Relaxed structures from a DFT study of F on Se's site in free-standing monolayer 2H-MoSe2

They can include metastable forms and reference structures, such as a clean host or a free molecule. Learned potentials proposed many of the starting structures, and made any amorphous part.

A slab (FMo36Se71, charge +1), relaxed in rev-vdW-DF2:
108
Lattice="19.8217 0 0 -9.9108 17.1661 0 0 0 19" pbc="T T F"
Se 0.001 1.907 7.752
Se 3.306 1.931 7.841
Se 16.517 1.931 7.84
Se -1.673 4.76 7.84
Se 1.673 4.759 7.841
Se -8.278 16.199 7.841
Se 8.279 16.199 7.84
Se 6.607 1.916 7.884
Se 9.911 1.913 7.893
Se 13.215 1.916 7.883
Se 4.963 4.773 7.883
Se 8.262 4.772 7.896
Se 11.56 4.772 7.895
Se 14.858 4.773 7.883
Se -3.311 7.625 7.883
Se 0 7.625 7.869
Se 3.311 7.625 7.883
Se 6.612 7.63 7.895
Se 9.911 7.629 7.9
Se 13.21 7.63 7.895
Se -4.96 10.488 7.893
Se -1.655 10.487 7.886
Se 1.655 10.487 7.886
Se 4.96 10.488 7.893
Se 8.261 10.486 7.895
Se 11.561 10.486 7.896
Se -6.614 13.347 7.883
Se 6.615 13.347 7.883
Se 9.911 13.342 7.883
Se -3.308 13.35 7.886
Se 0 13.351 7.887
Se 3.308 13.35 7.885
Se -4.959 16.214 7.87
Se -1.653 16.216 7.886
Se 1.653 16.216 7.886
Se 4.96 16.215 7.869
Mo 0 0.041 9.472
Mo 3.27 0.02 9.513
Mo 16.553 0.02 9.512
Mo -1.616 2.841 9.472
Mo 1.617 2.841 9.472
Mo 0 5.683 9.513
Mo 6.595 0.008 9.552
Mo 9.911 0.003 9.561
Mo 13.227 0.008 9.551
Mo 4.94 2.863 9.55
Mo 8.254 2.864 9.565
Mo 11.568 2.864 9.565
Mo 14.883 2.862 9.55
Mo -3.297 5.708 9.55
Mo 3.296 5.708 9.55
Mo 6.606 5.721 9.567
Mo 9.911 5.722 9.573
Mo 13.215 5.722 9.567
Mo -1.653 8.569 9.551
Mo 1.652 8.569 9.551
Mo 4.955 8.577 9.565
Mo 8.259 8.583 9.573
Mo 11.562 8.583 9.573
Mo 14.866 8.577 9.565
Mo -3.307 11.442 9.561
Mo 0 11.439 9.557
Mo 3.307 11.443 9.561
Mo 6.613 11.447 9.565
Mo 9.911 11.445 9.568
Mo 13.209 11.447 9.566
Mo -8.268 14.318 9.55
Mo -4.968 14.312 9.552
Mo -1.656 14.308 9.558
Mo 1.656 14.307 9.557
Mo 4.968 14.312 9.551
Mo 8.269 14.319 9.55
F 0.001 1.907 10.673
Se 3.238 1.917 11.187
Se 6.589 1.908 11.229
Se 9.911 1.908 11.236
Se 13.233 1.908 11.228
Se 16.585 1.916 11.187
Se -1.626 4.708 11.187
Se 1.625 4.706 11.188
Se 4.945 4.763 11.231
Se 8.256 4.766 11.244
Se 11.566 4.766 11.243
Se 14.877 4.763 11.23
Se -3.295 7.613 11.229
Se 0 7.588 11.207
Se 3.295 7.614 11.229
Se 6.604 7.627 11.244
Se 9.911 7.629 11.248
Se 13.218 7.628 11.244
Se -4.956 10.49 11.237
Se -1.651 10.479 11.228
Se 1.651 10.479 11.228
Se 4.956 10.49 11.236
Se 8.259 10.494 11.244
Se 11.563 10.494 11.244
Se -6.617 13.366 11.229
Se -3.313 13.358 11.228
Se 0 13.351 11.228
Se 3.313 13.358 11.227
Se 6.617 13.367 11.228
Se 9.911 13.363 11.231
Se -4.992 16.234 11.208
Se -1.662 16.217 11.228
Se 1.662 16.217 11.227
Se 4.993 16.234 11.206
Se -8.299 16.267 11.187
Se 8.3 16.266 11.187

A slab (FMo36Se71, net moment 1 μB), relaxed in rev-vdW-DF2:
108
Lattice="19.8217 0 0 -9.9108 17.1661 0 0 0 19" pbc="T T F"
Se -0.015 1.916 7.783
Se 3.302 1.923 7.844
Se 13.193 1.906 7.844
Se 16.468 1.901 7.767
Se -1.672 4.815 7.767
Se 14.85 4.778 7.838
Se -3.313 7.649 7.844
Se -8.273 16.205 7.844
Se 8.298 16.213 7.85
Se 6.606 1.91 7.868
Se 9.903 1.908 7.87
Se 1.671 4.734 7.85
Se 4.956 4.769 7.878
Se 8.253 4.771 7.88
Se 11.55 4.772 7.866
Se 0.008 7.629 7.854
Se 3.307 7.616 7.882
Se 6.606 7.629 7.889
Se 9.904 7.633 7.883
Se 13.205 7.638 7.866
Se -4.96 10.497 7.869
Se -1.65 10.494 7.864
Se 1.659 10.487 7.876
Se 4.96 10.487 7.889
Se 8.258 10.491 7.889
Se 11.557 10.494 7.88
Se 0.003 13.349 7.871
Se 3.31 13.347 7.876
Se -6.611 13.351 7.868
Se -3.304 13.352 7.868
Se 6.621 13.355 7.882
Se 9.911 13.35 7.878
Se -4.953 16.211 7.857
Se -1.652 16.212 7.867
Se 1.65 16.209 7.865
Se 4.96 16.206 7.854
Mo 18.119 2.891 9.363
Mo 0.026 0.046 9.498
Mo 3.289 0.008 9.512
Mo 6.603 0.002 9.537
Mo 9.911 0 9.54
Mo 13.219 0.006 9.525
Mo 16.544 0.021 9.495
Mo 1.625 2.814 9.498
Mo 4.949 2.856 9.542
Mo 8.254 2.86 9.547
Mo 11.562 2.861 9.535
Mo 14.864 2.855 9.494
Mo -3.299 5.727 9.494
Mo -0.006 5.69 9.495
Mo 3.293 5.697 9.55
Mo 13.211 5.724 9.528
Mo -4.956 8.584 9.535
Mo -1.655 8.576 9.525
Mo 1.65 8.573 9.542
Mo -6.609 11.449 9.547
Mo -3.303 11.444 9.54
Mo 0.001 11.44 9.542
Mo -8.258 14.313 9.542
Mo -4.96 14.308 9.537
Mo -1.652 14.306 9.54
Mo 1.656 14.306 9.543
Mo 4.963 14.311 9.542
Mo 8.275 14.327 9.55
Mo 6.603 5.719 9.557
Mo 9.908 5.722 9.55
Mo 4.952 8.575 9.56
Mo 8.257 8.584 9.561
Mo 11.562 8.586 9.55
Mo 3.305 11.443 9.554
Mo 9.911 11.449 9.557
Mo 6.612 11.45 9.56
F 0.244 1.769 10.792
Se 16.588 1.934 11.14
Se -1.64 4.696 11.14
Se 3.269 1.904 11.191
Se 6.6 1.902 11.216
Se 9.915 1.906 11.213
Se 13.235 1.913 11.194
Se 1.606 4.705 11.185
Se 4.945 4.756 11.224
Se 8.259 4.763 11.225
Se 11.572 4.766 11.211
Se 14.882 4.76 11.172
Se -3.298 7.609 11.194
Se -0.01 7.59 11.187
Se 3.289 7.609 11.221
Se 6.604 7.625 11.233
Se 9.914 7.627 11.226
Se 13.221 7.623 11.211
Se -4.952 10.487 11.213
Se -1.652 10.477 11.207
Se 1.647 10.481 11.218
Se 4.954 10.491 11.228
Se 8.261 10.495 11.233
Se 11.567 10.493 11.225
Se -6.606 13.36 11.216
Se -3.306 13.353 11.21
Se 0.001 13.351 11.213
Se 3.309 13.36 11.218
Se 6.617 13.374 11.221
Se 9.917 13.366 11.224
Se -8.274 16.245 11.191
Se -4.974 16.223 11.199
Se -1.654 16.214 11.211
Se 1.663 16.219 11.207
Se 4.984 16.241 11.187
Se 8.291 16.284 11.185

A slab (FMo36Se71, charge -1, net moment 2 μB), relaxed in r2SCAN+rVV10:
108
Lattice="19.822 0 0 -9.911 17.1663 0 0 0 19" pbc="T T F"
Se 0.004 1.903 7.803
Se 16.466 1.884 7.783
Se -1.657 4.823 7.782
Se 1.677 4.771 7.841
Se 8.26 16.186 7.838
Se 3.314 1.917 7.855
Se 6.609 1.911 7.886
Se 9.907 1.907 7.893
Se 13.195 1.901 7.87
Se 4.96 4.777 7.89
Se 8.259 4.772 7.901
Se 11.558 4.77 7.892
Se 14.86 4.772 7.866
Se -3.308 7.649 7.869
Se 0.008 7.641 7.873
Se 3.309 7.631 7.895
Se 6.609 7.633 7.906
Se 9.91 7.631 7.906
Se 13.211 7.634 7.891
Se -4.958 10.495 7.892
Se -1.649 10.497 7.885
Se 1.656 10.494 7.894
Se 4.957 10.489 7.905
Se 8.257 10.489 7.906
Se 11.559 10.491 7.901
Se -3.3 13.349 7.886
Se 0.002 13.35 7.892
Se 3.301 13.345 7.894
Se 6.607 13.345 7.896
Se 9.906 13.346 7.891
Se -6.61 13.35 7.885
Se -8.263 16.207 7.857
Se -4.943 16.207 7.864
Se -1.647 16.21 7.886
Se 1.646 16.206 7.885
Se 4.946 16.198 7.873
Mo 18.112 2.893 9.356
Mo 3.314 0.002 9.506
Mo 16.532 -0.001 9.499
Mo 14.871 2.844 9.5
Mo 1.655 2.886 9.48
Mo 4.951 2.865 9.535
Mo 8.258 2.86 9.55
Mo 11.566 2.859 9.544
Mo -3.286 5.726 9.5
Mo 0.008 5.705 9.498
Mo 3.291 5.715 9.543
Mo 13.219 5.721 9.538
Mo -4.952 8.582 9.543
Mo -1.651 8.584 9.531
Mo 1.652 8.583 9.544
Mo -6.607 11.448 9.55
Mo -3.301 11.444 9.545
Mo 0 11.443 9.548
Mo -8.264 14.31 9.534
Mo -4.952 14.31 9.535
Mo -1.651 14.305 9.545
Mo 1.652 14.305 9.548
Mo 4.953 14.304 9.545
Mo 8.256 14.32 9.543
Mo -3.305 17.16 9.536
Mo 0.001 17.163 9.546
Mo 3.301 17.164 9.532
Mo 9.873 17.151 9.477
Mo 6.605 5.723 9.557
Mo 9.913 5.72 9.558
Mo 4.954 8.582 9.561
Mo 8.259 8.584 9.565
Mo 11.566 8.584 9.558
Mo 3.302 11.444 9.557
Mo 6.606 11.445 9.561
Mo 9.909 11.448 9.557
F 0.276 1.757 10.72
Se 16.597 1.919 11.125
Se -1.624 4.692 11.124
Se 3.269 1.912 11.158
Se 6.596 1.902 11.195
Se 9.914 1.905 11.202
Se 13.239 1.907 11.185
Se 1.616 4.732 11.181
Se 4.941 4.761 11.2
Se 8.258 4.763 11.211
Se 11.577 4.763 11.204
Se 14.896 4.752 11.161
Se -3.291 7.608 11.184
Se -0.006 7.601 11.175
Se 3.292 7.617 11.205
Se 6.604 7.627 11.218
Se 9.916 7.627 11.216
Se 13.226 7.621 11.203
Se -4.952 10.49 11.202
Se -1.652 10.482 11.199
Se 1.647 10.485 11.208
Se 4.952 10.492 11.216
Se 8.26 10.496 11.218
Se 11.567 10.496 11.211
Se -6.61 13.367 11.195
Se -3.307 13.354 11.198
Se -0.002 13.351 11.204
Se 3.304 13.357 11.208
Se 6.61 13.367 11.205
Se 9.911 13.371 11.199
Se -8.286 16.249 11.151
Se -4.969 16.221 11.185
Se -1.655 16.213 11.199
Se 1.658 16.216 11.2
Se 4.974 16.23 11.177
Se 8.266 16.26 11.185

A slab (FMo36Se71, charge -1, net moment 2 μB), relaxed in rev-vdW-DF2:
108
Lattice="19.8217 0 0 -9.9108 17.1661 0 0 0 19" pbc="T T F"
Se -0.009 1.909 7.781
Se 3.306 1.927 7.843
Se 16.481 1.901 7.779
Se 1.669 4.744 7.84
Se -1.665 4.81 7.775
Se 14.861 4.774 7.846
Se -3.309 7.646 7.85
Se -8.261 16.211 7.829
Se 4.947 16.202 7.845
Se 8.26 16.188 7.808
Se 6.606 1.908 7.871
Se 9.907 1.906 7.873
Se 13.203 1.904 7.851
Se 4.959 4.77 7.874
Se 8.256 4.769 7.88
Se 11.558 4.769 7.871
Se 0.006 7.63 7.855
Se 3.305 7.619 7.877
Se 6.607 7.628 7.883
Se 9.909 7.63 7.881
Se 13.212 7.634 7.868
Se -4.957 10.495 7.869
Se -1.651 10.493 7.864
Se 1.654 10.488 7.872
Se 4.956 10.485 7.88
Se 8.259 10.488 7.878
Se 11.561 10.489 7.874
Se -6.605 13.348 7.859
Se 0 13.348 7.87
Se 3.301 13.343 7.868
Se 6.61 13.344 7.868
Se 9.913 13.348 7.862
Se -3.302 13.35 7.866
Se -4.952 16.212 7.854
Se -1.651 16.21 7.867
Se 1.644 16.205 7.862
Mo 19.788 0.006 9.442
Mo 18.138 2.894 9.38
Mo 3.302 0.017 9.51
Mo 16.535 0.001 9.485
Mo 1.641 2.841 9.5
Mo 4.949 2.864 9.54
Mo 8.257 2.86 9.546
Mo 11.566 2.859 9.537
Mo 14.876 2.855 9.501
Mo -3.292 5.727 9.501
Mo -0.001 5.695 9.497
Mo 3.292 5.702 9.543
Mo 9.91 5.719 9.549
Mo 13.22 5.722 9.532
Mo -4.954 8.585 9.537
Mo -1.652 8.58 9.527
Mo 1.648 8.578 9.539
Mo 11.565 8.584 9.547
Mo -6.608 11.448 9.542
Mo -3.302 11.444 9.539
Mo -0.001 11.439 9.541
Mo 3.302 11.442 9.547
Mo 6.61 11.444 9.548
Mo 9.912 11.447 9.544
Mo -8.254 14.314 9.519
Mo -4.958 14.308 9.532
Mo -1.653 14.305 9.539
Mo 1.653 14.304 9.539
Mo 4.954 14.306 9.531
Mo 8.265 14.322 9.526
Mo -3.306 17.158 9.537
Mo 0 17.16 9.541
Mo 3.301 17.159 9.523
Mo 6.604 5.72 9.553
Mo 4.953 8.578 9.552
Mo 8.258 8.584 9.554
F 0.252 1.881 10.803
Se 16.595 1.915 11.141
Se 3.272 1.905 11.19
Se 6.599 1.9 11.211
Se 9.916 1.903 11.211
Se 13.241 1.904 11.192
Se -1.63 4.698 11.152
Se 1.615 4.72 11.191
Se 4.945 4.761 11.219
Se 8.258 4.763 11.222
Se 11.575 4.764 11.211
Se 14.891 4.756 11.179
Se -3.294 7.612 11.198
Se -0.007 7.594 11.187
Se 3.29 7.613 11.214
Se 6.604 7.627 11.225
Se 9.915 7.629 11.221
Se 13.223 7.624 11.212
Se -4.954 10.491 11.211
Se -1.652 10.48 11.208
Se 1.648 10.483 11.215
Se 4.954 10.491 11.22
Se 8.263 10.498 11.222
Se 11.564 10.496 11.217
Se 0 13.35 11.21
Se -6.613 13.368 11.206
Se -3.309 13.354 11.208
Se 3.309 13.356 11.212
Se 6.615 13.371 11.206
Se 9.916 13.374 11.199
Se -4.976 16.221 11.197
Se -1.654 16.21 11.213
Se 1.659 16.213 11.209
Se 4.98 16.23 11.179
Se -8.306 16.265 11.155
Se 8.278 16.271 11.179
